Relaxed point defects in Ti4GaN2 (Cmcm)

Each is one defect in a periodic cell, named by the atoms that it adds and removes. Nearby atoms may have rearranged, and its site needn't be the most stable one. Unless it was free, the lattice is the bulk crystal's, which may come from another functional.

O in place of one N atom (Ga10N19OTi40), relaxed in r2SCAN:
70
Lattice="-7.7852 -5.168 0 7.7852 -5.168 0 0 0 10.7417" pbc="T T T"
Ti 0.004 -10.332 0.006
Ti -4.673 -5.165 0.003
Ti 4.68 -5.165 0.003
N -3.113 -6.543 0.65
O 0.004 -6.544 0.671
N 3.12 -6.543 0.65
N -1.55 -1.383 0.651
N 1.558 -1.383 0.651
Ti -1.568 -7.852 1.106
Ti 1.575 -7.852 1.106
Ti -3.109 -2.664 1.11
Ti 0.004 -2.672 1.109
Ti 3.116 -2.664 1.11
Ga 0.004 -9.201 2.683
Ti -6.227 -6.058 2.686
Ti -3.114 -6.066 2.687
Ti 0.004 -6.078 2.714
Ti 3.121 -6.066 2.687
Ti 6.234 -6.058 2.686
Ga -4.665 -4.038 2.686
Ga -1.55 -4.049 2.683
Ga 1.557 -4.049 2.683
Ga 4.672 -4.038 2.686
Ti -1.557 -7.838 4.264
Ti 1.564 -7.839 4.264
Ti -3.106 -2.67 4.262
Ti 0.004 -2.671 4.261
Ti 3.113 -2.67 4.262
N -3.113 -6.553 4.723
N 0.004 -6.555 4.727
N 3.12 -6.553 4.723
N -1.551 -1.383 4.722
N 1.558 -1.383 4.722
Ti -7.782 -5.166 5.373
Ti -4.668 -5.167 5.371
Ti -1.555 -5.166 5.373
Ti 1.562 -5.166 5.373
Ti 4.675 -5.167 5.371
N -1.553 -8.948 6.023
N 1.56 -8.948 6.023
N -3.11 -3.782 6.019
N 0.004 -3.783 6.022
N 3.117 -3.782 6.019
Ti -3.113 -7.663 6.48
Ti 0.004 -7.662 6.485
Ti 3.12 -7.663 6.48
Ti -1.552 -2.497 6.478
Ti 1.559 -2.497 6.478
Ga -4.67 -6.292 8.054
Ga -1.556 -6.296 8.065
Ga 1.564 -6.296 8.065
Ga 4.677 -6.291 8.054
Ti -6.224 -4.265 8.061
Ti -3.109 -4.269 8.053
Ti 0.004 -4.275 8.063
Ti 3.116 -4.269 8.053
Ti 6.232 -4.265 8.061
Ga 0.004 -1.121 8.052
Ti -3.117 -7.665 9.637
Ti 0.003 -7.679 9.637
Ti 3.125 -7.665 9.637
Ti -1.548 -2.488 9.633
Ti 1.555 -2.488 9.633
N -1.557 -8.954 10.093
N 1.564 -8.954 10.093
N -3.114 -3.78 10.091
N 0.004 -3.792 10.1
N 3.121 -3.78 10.091
Ti -1.608 -5.134 10.721
Ti 1.615 -5.134 10.721

One interstitial He atom (Ga10HeN20Ti40), relaxed in r2SCAN with the lattice free:
71
Lattice="7.8056 -5.1795 0.0001 7.8056 5.1795 -0.0001 0 -0.0001 10.7334" pbc="T T T"
N 4.68 -1.377 0.63
N 7.817 -1.369 0.644
N 10.917 -1.369 0.644
N 6.247 3.802 0.63
N 9.367 3.794 0.634
Ti 9.367 -2.723 1.029
Ti 6.252 -2.651 1.085
Ti 4.676 2.528 1.085
Ti 7.806 2.511 1.094
Ti 10.928 2.511 1.094
Ga 7.796 -4.058 2.669
He 9.367 -1.709 2.669
Ti 1.561 -0.89 2.669
Ti 4.68 -0.892 2.669
Ti 14.054 -0.892 2.669
Ti 7.691 -0.814 2.669
Ti 11.043 -0.814 2.669
Ga 3.132 1.122 2.669
Ga 9.367 1.13 2.669
Ga 6.2 1.18 2.669
Ga 12.533 1.18 2.669
Ti 7.805 2.511 4.244
Ti 10.928 2.511 4.244
Ti 6.252 -2.651 4.252
Ti 9.367 -2.724 4.308
Ti 4.676 2.528 4.252
N 4.68 -1.377 4.708
N 7.817 -1.369 4.694
N 10.917 -1.369 4.694
N 6.247 3.802 4.708
N 9.367 3.794 4.703
Ti 7.799 -5.175 5.35
Ti 3.129 0.005 5.35
Ti 6.238 0.016 5.357
Ti 9.367 0.018 5.368
Ti 12.495 0.016 5.357
N 6.245 -3.78 6.004
N 9.367 -3.794 6.022
N 4.683 1.399 6.004
N 7.803 1.399 6.001
N 10.93 1.399 6.001
Ti 4.682 -2.496 6.46
Ti 7.802 -2.493 6.463
Ti 10.932 -2.493 6.463
Ti 6.246 2.683 6.46
Ti 9.367 2.685 6.459
Ga 3.124 -1.123 8.036
Ga 6.239 -1.115 8.036
Ga 9.367 -1.116 8.036
Ga 12.494 -1.115 8.036
Ti 1.561 0.904 8.035
Ti 4.681 0.908 8.035
Ti 7.805 0.907 8.035
Ti 10.928 0.907 8.035
Ti 14.052 0.908 8.035
Ga 7.804 4.057 8.035
Ti 4.682 -2.496 9.611
Ti 7.802 -2.493 9.608
Ti 10.932 -2.493 9.608
Ti 6.246 2.683 9.611
Ti 9.367 2.685 9.612
N 9.367 -3.794 10.048
N 6.245 -3.78 10.067
N 4.683 1.4 10.067
N 7.803 1.399 10.07
N 10.93 1.399 10.07
Ti 7.799 -5.175 10.721
Ti 3.129 0.005 10.721
Ti 6.238 0.015 10.714
Ti 9.367 0.019 10.703
Ti 12.495 0.015 10.714

One interstitial H atom (Ga10HN20Ti40), relaxed in r2SCAN with the lattice free:
71
Lattice="7.7927 -5.1749 0 7.7927 5.1749 0 0 0 10.7374" pbc="T T T"
Ti 3.111 -0.011 0
Ti 6.224 -0.009 -0.001
Ti 12.463 -0.009 -0.001
Ti 7.783 5.164 0
N 4.665 -1.398 0.644
N 7.786 -1.396 0.645
N 10.901 -1.396 0.645
N 6.229 3.777 0.644
N 9.344 3.775 0.646
Ti 6.225 -2.68 1.101
Ti 9.344 -2.7 1.09
Ti 4.669 2.495 1.101
Ti 7.787 2.488 1.104
Ti 10.9 2.488 1.104
Ga 7.771 -4.071 2.681
H 9.344 -1.768 2.681
Ti 1.551 -0.906 2.681
Ti 4.666 -0.914 2.681
Ti 7.743 -0.886 2.681
Ti 10.944 -0.886 2.681
Ti 14.021 -0.914 2.681
Ga 3.124 1.104 2.681
Ga 6.211 1.132 2.681
Ga 9.344 1.114 2.681
Ga 12.476 1.132 2.681
Ti 6.225 -2.68 4.261
Ti 9.344 -2.7 4.272
Ti 4.669 2.495 4.261
Ti 7.787 2.488 4.258
Ti 10.9 2.488 4.258
N 4.665 -1.398 4.718
N 7.786 -1.396 4.717
N 10.901 -1.396 4.717
N 6.229 3.777 4.718
N 9.344 3.775 4.716
Ti 3.111 -0.011 5.362
Ti 6.224 -0.009 5.363
Ti 9.344 -0.001 5.382
Ti 12.463 -0.009 5.363
Ti 7.783 5.164 5.362
N 6.228 -3.799 6.016
N 9.344 -3.806 6.025
N 4.666 1.376 6.016
N 7.784 1.378 6.015
N 10.904 1.378 6.015
Ti 4.669 -2.514 6.473
Ti 7.786 -2.514 6.472
Ti 10.901 -2.514 6.472
Ti 6.226 2.661 6.473
Ti 9.344 2.666 6.474
Ga 3.113 -1.141 8.05
Ga 6.228 -1.138 8.05
Ga 9.344 -1.137 8.05
Ga 12.46 -1.138 8.05
Ti 1.551 0.881 8.05
Ti 4.668 0.886 8.05
Ti 7.785 0.889 8.05
Ti 10.902 0.889 8.05
Ti 14.019 0.886 8.05
Ga 7.782 4.034 8.05
Ti 4.669 -2.514 9.627
Ti 7.786 -2.514 9.627
Ti 10.901 -2.514 9.627
Ti 6.226 2.661 9.627
Ti 9.344 2.666 9.625
N 6.228 -3.799 10.084
N 9.344 -3.806 10.075
N 4.666 1.376 10.084
N 7.784 1.378 10.085
N 10.904 1.378 10.085
Ti 9.344 -0.001 10.717

One interstitial F atom (FGa10N20Ti40), relaxed in r2SCAN with the lattice free:
71
Lattice="7.7954 -5.198 0 7.7954 5.198 0 0 0 10.7693" pbc="T T T"
Ti 6.248 -0.005 0.008
Ti 7.788 5.193 0.008
Ti 3.12 0.001 0.052
N 4.686 -1.401 0.652
N 7.804 -1.396 0.653
N 10.915 -1.355 0.703
N 6.232 3.802 0.653
N 9.35 3.797 0.652
Ti 6.25 -2.683 1.107
Ti 9.365 -2.686 1.128
Ti 4.67 2.512 1.128
Ti 7.785 2.515 1.107
Ti 10.915 2.512 1.107
Ga 7.797 -4.075 2.689
Ti 1.553 -0.918 2.689
Ti 4.687 -0.918 2.689
Ti 7.805 -0.9 2.689
Ti 10.915 -0.856 2.689
Ti 14.025 -0.9 2.689
Ga 3.12 1.104 2.689
Ga 6.238 1.123 2.689
Ga 9.34 1.152 2.689
Ga 12.491 1.152 2.689
Ti 6.25 -2.683 4.271
Ti 9.365 -2.686 4.25
Ti 4.67 2.512 4.25
Ti 7.785 2.515 4.271
Ti 10.915 2.512 4.271
N 4.686 -1.401 4.726
N 7.804 -1.396 4.725
N 10.915 -1.355 4.675
N 6.232 3.802 4.725
N 9.35 3.797 4.726
Ti 3.12 0.001 5.326
Ti 6.248 -0.005 5.37
Ti 9.346 0.016 5.382
Ti 12.484 0.016 5.382
Ti 7.788 5.193 5.37
N 6.248 -3.8 6.02
N 9.368 -3.842 6.02
N 4.667 1.356 6.02
N 7.787 1.398 6.02
N 10.915 1.41 6.03
Ti 10.915 -2.42 6.397
Ti 4.694 -2.507 6.486
Ti 7.846 -2.535 6.478
Ti 6.189 2.663 6.478
Ti 9.342 2.691 6.486
Ga 3.12 -1.191 8.074
Ga 6.335 -1.212 8.074
Ga 9.319 -1.063 8.074
Ga 12.512 -1.063 8.074
Ti 1.421 0.755 8.074
Ti 4.819 0.755 8.074
Ti 7.768 0.945 8.074
Ti 10.915 0.932 8.074
Ti 14.063 0.945 8.074
F 3.12 1.723 8.074
Ga 7.7 3.986 8.074
Ti 4.694 -2.507 9.662
Ti 7.846 -2.535 9.669
Ti 6.189 2.663 9.669
Ti 9.342 2.691 9.662
Ti 10.915 -2.42 9.75
N 6.248 -3.8 10.127
N 9.368 -3.842 10.128
N 4.667 1.356 10.128
N 7.787 1.398 10.127
N 10.915 1.41 10.118
Ti 9.346 0.016 10.765
Ti 12.484 0.016 10.765

One interstitial O atom (Ga10N20OTi40), relaxed in r2SCAN with the lattice free:
71
Lattice="7.7857 -5.1932 0 7.7857 5.1932 0 0 0 10.7894" pbc="T T T"
Ti 6.237 -0.002 0.007
Ti 15.567 -0.002 0.007
Ti 3.116 -0.005 0.073
N 4.68 -1.405 0.654
N 7.794 -1.393 0.653
N 10.902 -1.362 0.701
N 6.224 3.8 0.653
N 9.338 3.789 0.654
Ti 6.245 -2.683 1.106
Ti 9.356 -2.682 1.134
Ti 4.661 2.511 1.134
Ti 7.773 2.511 1.106
Ti 10.902 2.499 1.111
Ga 7.789 -4.071 2.694
Ti 1.548 -0.927 2.694
Ti 4.684 -0.927 2.694
Ti 7.794 -0.902 2.694
Ti 14.009 -0.902 2.694
Ti 10.902 -0.848 2.694
Ga 3.116 1.096 2.694
Ga 6.228 1.123 2.694
Ga 9.323 1.151 2.694
Ga 12.48 1.151 2.694
Ti 6.245 -2.683 4.282
Ti 9.356 -2.682 4.254
Ti 4.661 2.511 4.254
Ti 7.773 2.511 4.282
Ti 10.902 2.499 4.277
N 4.68 -1.405 4.734
N 7.794 -1.393 4.735
N 10.902 -1.362 4.687
N 6.224 3.8 4.735
N 9.338 3.789 4.734
Ti 3.116 -0.005 5.316
Ti 6.237 -0.002 5.381
Ti 9.338 0.009 5.392
Ti 12.465 0.009 5.392
Ti 15.567 -0.002 5.381
N 6.242 -3.798 6.035
N 9.346 -3.834 6.004
N 4.672 1.359 6.004
N 7.776 1.395 6.035
N 10.902 1.399 6.042
Ti 10.902 -2.462 6.446
Ti 4.685 -2.509 6.494
Ti 7.826 -2.522 6.491
Ti 6.191 2.671 6.491
Ti 9.333 2.684 6.494
Ga 3.116 -1.203 8.089
Ga 6.295 -1.188 8.089
Ga 9.293 -1.061 8.089
Ga 12.51 -1.061 8.089
Ti 1.51 0.807 8.089
Ti 4.722 0.807 8.089
Ti 7.764 0.949 8.089
Ti 10.902 0.925 8.089
Ti 14.039 0.949 8.089
O 3.116 1.764 8.089
Ga 7.723 4.005 8.089
Ti 4.685 -2.509 9.683
Ti 7.826 -2.522 9.686
Ti 10.902 -2.462 9.732
Ti 6.191 2.671 9.686
Ti 9.333 2.684 9.683
N 6.242 -3.798 10.143
N 7.776 1.395 10.143
N 10.902 1.399 10.135
N 9.346 -3.834 10.173
N 4.672 1.359 10.173
Ti 9.338 0.009 10.786
Ti 12.465 0.009 10.786

One interstitial C atom (CGa10N20Ti40), relaxed in r2SCAN with the lattice free:
71
Lattice="7.7686 -5.2309 0 7.7686 5.2308 0 0 0 10.7179" pbc="T T T"
N 10.877 -1.288 0.531
N 4.678 -1.432 0.617
N 7.803 -1.401 0.641
N 6.183 3.83 0.641
N 9.307 3.799 0.617
Ti 6.27 -2.697 1.075
Ti 7.716 2.534 1.075
Ti 10.877 2.518 1.084
Ti 9.413 -2.689 1.165
Ti 4.572 2.542 1.165
Ga 7.785 -4.122 2.668
C 10.877 -2.612 2.668
Ti 4.747 -1.03 2.668
Ti 7.779 -0.892 2.668
Ti 13.976 -0.892 2.668
Ti 10.877 -0.674 2.668
Ga 3.109 0.755 2.668
Ga 6.201 1.109 2.668
Ga 9.237 1.221 2.668
Ga 12.517 1.221 2.668
Ti 9.239 4.201 2.668
Ti 9.413 -2.689 4.17
Ti 4.572 2.542 4.17
Ti 6.27 -2.697 4.261
Ti 7.716 2.534 4.261
Ti 10.877 2.518 4.252
N 4.678 -1.432 4.718
N 7.803 -1.401 4.695
N 6.183 3.83 4.695
N 9.307 3.799 4.718
N 10.877 -1.288 4.804
Ti 0.013 0.01 5.353
Ti 3.109 -0.043 5.351
Ti 6.204 0.01 5.353
Ti 9.32 0.006 5.359
Ti 12.434 0.006 5.359
N 6.238 -3.827 6.001
N 9.339 -3.836 5.983
N 4.646 1.395 5.983
N 7.748 1.403 6.001
N 10.877 1.413 6.013
Ti 7.808 -2.531 6.441
Ti 10.877 -2.537 6.449
Ti 6.178 2.7 6.441
Ti 4.68 -2.542 6.46
Ti 9.306 2.689 6.46
Ga 3.109 -1.145 8.027
Ga 6.229 -1.143 8.027
Ga 9.333 -1.126 8.027
Ga 12.421 -1.126 8.027
Ti 1.565 0.895 8.027
Ti 4.652 0.895 8.027
Ti 7.749 0.908 8.027
Ti 10.877 0.927 8.027
Ti 14.005 0.908 8.027
Ga 7.757 4.088 8.027
Ti 4.68 -2.542 9.593
Ti 7.808 -2.531 9.612
Ti 10.877 -2.537 9.604
Ti 6.178 2.7 9.612
Ti 9.306 2.689 9.593
N 10.877 1.413 10.04
N 6.238 -3.827 10.052
N 9.339 -3.836 10.071
N 4.646 1.395 10.071
N 7.748 1.403 10.052
Ti 0.013 0.01 10.7
Ti 3.109 -0.043 10.702
Ti 6.204 0.01 10.7
Ti 9.32 0.006 10.694
Ti 12.434 0.006 10.694

One interstitial Ni atom (Ga10N20NiTi40), relaxed in r2SCAN with the lattice free:
71
Lattice="7.8091 -5.2011 -0.0073 7.8087 5.2004 -0.0027 -0.0068 0.0048 10.8072" pbc="T T T"
Ti 9.387 -0.028 0.02
Ti 12.475 0.017 0.009
Ti 3.267 0.049 0.088
Ti 15.379 0.104 0.329
N 4.705 -1.378 0.649
N 9.379 3.783 0.63
N 7.82 -1.379 0.658
N 10.935 -1.395 0.651
N 6.228 3.8 0.667
Ti 9.37 -2.677 1.124
Ti 6.259 -2.637 1.132
Ti 4.685 2.532 1.115
Ti 7.825 2.504 1.111
Ti 10.952 2.517 1.103
Ga 7.799 -4.048 2.744
Ti 1.558 -0.901 2.692
Ti 4.695 -0.893 2.712
Ti 7.814 -0.862 2.698
Ti 10.948 -0.88 2.689
Ti 14.047 -0.922 2.726
Ga 3.129 1.136 2.699
Ga 9.393 1.149 2.689
Ga 12.514 1.149 2.7
Ga 6.242 1.154 2.696
Ti 6.249 -2.651 4.292
Ti 9.377 -2.645 4.256
Ti 4.687 2.532 4.278
Ti 7.821 2.512 4.269
Ti 10.945 2.529 4.276
N 7.816 -1.366 4.725
N 10.944 -1.369 4.717
N 9.376 3.809 4.73
N 4.68 -1.376 4.751
N 6.263 3.806 4.754
Ti 0.007 0.008 5.392
Ti 3.127 0.015 5.398
Ti 6.246 0.011 5.394
Ti 9.38 0.011 5.37
Ti 12.512 0.023 5.394
N 9.38 -3.754 5.963
N 4.683 1.401 6.037
N 7.812 1.38 6.025
N 10.957 1.39 6.036
N 6.253 -3.785 6.05
Ti 4.681 -2.497 6.516
Ti 7.801 -2.475 6.481
Ti 10.968 -2.461 6.473
Ti 6.248 2.667 6.481
Ti 9.387 2.651 6.467
Ga 7.788 4.035 7.926
Ti 1.602 1.068 7.974
Ga 3.099 -1.111 8.088
Ga 6.243 -1.132 8.103
Ga 9.376 -1.143 8.086
Ga 12.545 -1.125 8.08
Ti 4.683 0.926 8.085
Ti 7.799 0.89 8.068
Ti 10.965 0.874 8.069
Ti 14.095 0.931 8.1
Ni 1.251 -0.453 9.639
Ti 4.697 -2.513 9.689
Ti 7.819 -2.495 9.708
Ti 10.96 -2.475 9.687
Ti 9.4 2.496 9.656
Ti 6.259 2.705 9.687
N 9.401 -3.745 10.133
N 4.711 1.413 10.146
N 7.793 1.378 10.143
N 6.233 -3.787 10.179
N 10.977 1.35 10.154
Ti 6.267 0.022 10.8

One interstitial B atom (BGa10N20Ti40), relaxed in r2SCAN with the lattice free:
71
Lattice="7.7659 -5.237 0 7.7659 5.2369 0 0 0 10.7351" pbc="T T T"
N 7.78 -1.3 0.549
N 4.7 -1.387 0.648
N 10.861 -1.387 0.648
N 6.212 3.803 0.624
N 9.348 3.803 0.624
Ti 6.29 -2.691 1.137
Ti 9.27 -2.691 1.137
Ti 4.618 2.542 1.08
Ti 7.78 2.517 1.093
Ti 10.943 2.542 1.08
Ga 7.78 -4.475 2.68
B 7.78 -2.587 2.68
Ti 1.645 -1.04 2.68
Ti 13.915 -1.04 2.68
Ti 4.681 -0.883 2.68
Ti 10.879 -0.883 2.68
Ti 7.78 -0.609 2.68
Ga 3.099 1.112 2.68
Ga 12.462 1.112 2.68
Ga 6.122 1.238 2.68
Ga 9.438 1.238 2.68
Ti 6.29 -2.691 4.224
Ti 9.27 -2.691 4.224
Ti 4.618 2.542 4.28
Ti 7.78 2.517 4.268
Ti 10.943 2.542 4.28
N 4.7 -1.387 4.713
N 10.861 -1.387 4.713
N 6.212 3.803 4.737
N 9.348 3.803 4.737
N 7.78 -1.3 4.811
Ti 3.108 0.01 5.369
Ti 6.226 0.005 5.381
Ti 9.335 0.005 5.381
Ti 12.452 0.01 5.369
Ti 7.78 5.189 5.374
N 6.248 -3.84 6.01
N 9.313 -3.84 6.01
N 4.656 1.408 6.02
N 7.78 1.418 6.033
N 10.905 1.408 6.02
Ti 4.709 -2.533 6.463
Ti 7.78 -2.533 6.481
Ti 10.851 -2.533 6.463
Ti 6.213 2.697 6.481
Ti 9.348 2.697 6.481
Ga 3.136 -1.145 8.048
Ga 6.232 -1.12 8.048
Ga 9.328 -1.12 8.048
Ga 12.425 -1.145 8.048
Ti 1.566 0.898 8.048
Ti 4.652 0.914 8.048
Ti 7.78 0.929 8.048
Ti 10.909 0.914 8.048
Ti 13.995 0.898 8.048
Ga 7.78 4.096 8.048
Ti 4.709 -2.533 9.633
Ti 7.78 -2.533 9.615
Ti 10.851 -2.533 9.633
Ti 6.213 2.697 9.615
Ti 9.348 2.697 9.615
N 6.248 -3.84 10.086
N 9.313 -3.84 10.086
N 4.656 1.408 10.076
N 7.78 1.418 10.063
N 10.905 1.408 10.076
Ti 3.108 0.01 10.727
Ti 6.226 0.005 10.715
Ti 9.335 0.005 10.715
Ti 12.452 0.01 10.727
Ti 7.78 5.189 10.722

One interstitial Co atom (CoGa10N20Ti40), relaxed in r2SCAN with the lattice free:
71
Lattice="7.8061 -5.1937 0.017 7.8074 5.1956 0.0037 0.0142 -0.0138 10.8167" pbc="T T T"
Ti 3.134 -0.012 0.017
Ti 9.375 -0.01 0.021
N 7.822 -1.418 0.642
N 6.245 3.801 0.635
N 4.696 -1.389 0.67
N 10.938 -1.41 0.676
N 9.378 3.812 0.664
Ti 6.243 -2.692 1.121
Ti 9.383 -2.71 1.133
Ti 4.705 2.506 1.11
Ti 7.812 2.527 1.095
Ti 10.936 2.531 1.136
Ga 9.356 1.134 2.64
Ga 7.805 -4.058 2.71
Ti 7.794 -0.952 2.658
Ti 1.572 -0.878 2.692
Ti 4.699 -0.903 2.702
Ti 10.921 -0.921 2.714
Ti 14.064 -0.906 2.699
Ga 3.151 1.133 2.703
Ga 6.269 1.127 2.693
Ga 12.492 1.112 2.707
Ti 6.245 -2.698 4.292
Ti 9.393 -2.706 4.299
Ti 4.709 2.501 4.29
Ti 10.928 2.5 4.276
Ti 7.818 2.551 4.261
N 4.685 -1.416 4.741
N 7.769 -1.426 4.727
N 6.268 3.806 4.748
N 9.382 3.804 4.738
N 10.944 -1.42 4.79
Ti 9.094 0.078 5.036
Ti 0.03 -0.003 5.408
Ti 3.143 -0.044 5.381
Ti 6.212 -0.006 5.383
Ti 12.612 0.011 5.374
N 4.732 1.331 6.047
N 7.784 1.39 6.007
N 6.289 -3.804 6.07
N 9.371 -3.831 6.08
N 11.008 1.422 6.081
Ti 4.734 -2.493 6.519
Ti 7.846 -2.492 6.529
Co 10.477 -0.424 6.543
Ti 6.263 2.662 6.52
Ti 9.398 2.651 6.489
Ti 10.968 -2.677 6.555
Ga 3.139 -1.174 8.114
Ga 6.311 -1.148 8.132
Ga 12.46 -1.129 8.116
Ti 4.723 0.846 8.128
Ti 1.57 0.865 8.133
Ti 7.884 0.885 8.081
Ti 14.07 0.894 8.127
Ga 7.828 4.031 8.095
Ti 10.999 1.038 8.224
Ga 9.384 -1.213 8.317
Ti 7.82 -2.567 9.737
Ti 4.731 -2.493 9.73
Ti 6.262 2.667 9.676
Ti 9.378 2.683 9.723
Ti 10.968 -2.584 9.76
N 9.387 -3.852 10.196
N 6.256 -3.832 10.177
N 4.733 1.355 10.165
N 7.829 1.377 10.15
N 10.956 1.406 10.247
Ti 6.282 -0.009 10.808
Ti 12.511 -0.017 10.822
Ti 7.823 5.17 10.81

One interstitial Cl atom (ClGa10N20Ti40), relaxed in r2SCAN with the lattice free:
71
Lattice="7.8483 -5.206 0.0143 7.8562 5.2179 -0.0124 0.0013 -0.0278 10.8294" pbc="T T T"
Ti 9.409 0.028 0.027
Ti 15.651 0.044 0.027
Ti 2.867 -0.105 0.141
Ti 6.453 -0.095 0.196
N 4.661 -1.428 0.692
N 7.863 -1.43 0.703
N 10.944 -1.344 0.683
N 9.324 3.785 0.702
N 6.254 3.881 0.721
Ti 6.234 -2.731 1.148
Ti 9.399 -2.672 1.141
Ti 10.941 2.495 1.137
Ti 7.793 2.535 1.162
Ti 4.681 2.674 1.238
Ga 7.846 -4.036 2.741
Ti 4.658 -0.941 2.714
Ti 7.818 -0.928 2.747
Ti 10.93 -0.843 2.729
Ti 14.111 -0.795 2.741
Ga 3.096 1.117 2.707
Ga 6.238 1.101 2.713
Ga 9.354 1.152 2.733
Ga 12.505 1.176 2.73
Ti 1.511 -0.911 2.752
Ti 4.68 2.568 4.235
Ti 6.235 -2.699 4.322
Ti 9.394 -2.663 4.311
Ti 7.802 2.546 4.28
Ti 10.941 2.531 4.311
N 10.954 -1.365 4.75
N 6.236 3.859 4.717
N 4.66 -1.415 4.754
N 7.812 -1.405 4.778
N 9.377 3.823 4.767
Ti 6.253 -0.014 5.308
Ti 7.814 -5.195 5.434
Ti 3.073 0.004 5.36
Ti 9.377 0.016 5.409
Ti 12.516 0.038 5.432
N 4.666 1.411 5.925
N 7.809 1.392 6.028
N 6.226 -3.802 6.091
N 9.386 -3.795 6.064
N 10.94 1.419 6.073
Ti 4.652 -2.495 6.542
Ti 7.811 -2.533 6.52
Ti 10.961 -2.484 6.498
Ti 6.253 2.725 6.49
Ti 9.354 2.683 6.511
Ti 4.652 0.76 7.795
Ga 6.27 -1.223 8.138
Ga 9.376 -1.156 8.103
Ga 12.454 -1.06 8.112
Ti 7.787 0.869 8.12
Ti 14.087 0.923 8.124
Ti 1.564 0.973 8.102
Ti 10.918 0.95 8.12
Ga 7.916 4.182 8.08
Ga 3.013 -1.186 8.156
N 6.16 1.802 8.173
Ti 4.65 -2.525 9.746
Ti 7.817 -2.542 9.745
Ti 10.882 -2.391 9.723
Ti 9.347 2.672 9.737
Ti 6.402 2.916 9.696
N 6.233 -3.808 10.196
N 9.384 -3.821 10.199
Cl 4.652 1.196 10.192
N 7.828 1.374 10.243
N 10.94 1.402 10.187
Ti 12.521 0.031 10.827

One interstitial P atom (Ga10N20PTi40), relaxed in r2SCAN with the lattice free:
71
Lattice="7.8498 -5.1856 0.0449 7.8647 5.2081 -0.0054 0.0271 -0.0523 10.8274" pbc="T T T"
N 4.578 -1.466 0.539
N 6.318 3.812 0.63
N 9.456 3.806 0.629
N 11.06 -1.396 0.685
P 7.922 -1.254 0.672
Ti 6.185 -2.755 1.124
Ti 4.766 2.515 1.079
Ti 7.895 2.542 1.066
Ti 10.993 2.501 1.102
Ti 9.561 -2.781 1.158
N 6.581 -0.682 1.709
Ga 7.885 -4.046 2.733
Ti 4.808 -0.997 2.701
Ti 1.588 -0.923 2.712
Ga 3.247 1.046 2.687
Ga 9.474 1.118 2.682
Ga 12.581 1.12 2.732
Ga 6.352 1.186 2.691
Ti 11.048 -0.935 2.768
Ti 14.183 -0.895 2.751
Ti 7.999 -0.953 3.04
Ti 4.771 2.458 4.29
Ti 7.918 2.451 4.293
Ti 11.046 2.49 4.302
Ti 6.334 -2.776 4.378
Ti 9.516 -2.786 4.379
N 6.345 3.748 4.735
N 9.483 3.761 4.739
N 4.759 -1.458 4.773
N 11.058 -1.448 4.797
N 7.928 -1.502 4.938
Ti 3.207 -0.07 5.411
Ti 12.615 -0.054 5.426
Ti 7.914 5.124 5.399
Ti 6.335 -0.064 5.468
Ti 9.505 -0.051 5.484
N 4.779 1.338 6.044
N 6.335 -3.882 6.112
N 9.474 -3.881 6.128
N 7.913 1.353 6.068
N 11.058 1.352 6.059
Ti 4.765 -2.584 6.534
Ti 6.342 2.641 6.505
Ti 9.487 2.644 6.508
Ti 7.904 -2.613 6.614
Ti 11.046 -2.576 6.556
Ga 3.22 -1.202 8.092
Ga 6.328 -1.157 8.115
Ga 9.474 -1.166 8.139
Ga 12.588 -1.201 8.126
Ti 1.649 0.792 8.099
Ti 14.168 0.791 8.117
Ti 4.758 0.873 8.075
Ti 7.911 0.888 8.106
Ti 11.054 0.856 8.083
Ga 7.919 4.001 8.079
Ti 7.887 -2.684 9.641
Ti 4.765 -2.597 9.672
Ti 11.032 -2.562 9.723
Ti 6.339 2.675 9.672
Ti 9.485 2.663 9.667
N 4.727 1.385 10.112
N 7.916 1.426 10.114
N 11.093 1.383 10.134
N 6.308 -3.895 10.166
N 9.479 -3.882 10.192
Ti 6.121 0.013 10.682
Ti 9.674 0.034 10.735
Ti 3.15 -0.082 10.804
Ti 12.65 -0.064 10.832
Ti 7.906 5.123 10.803
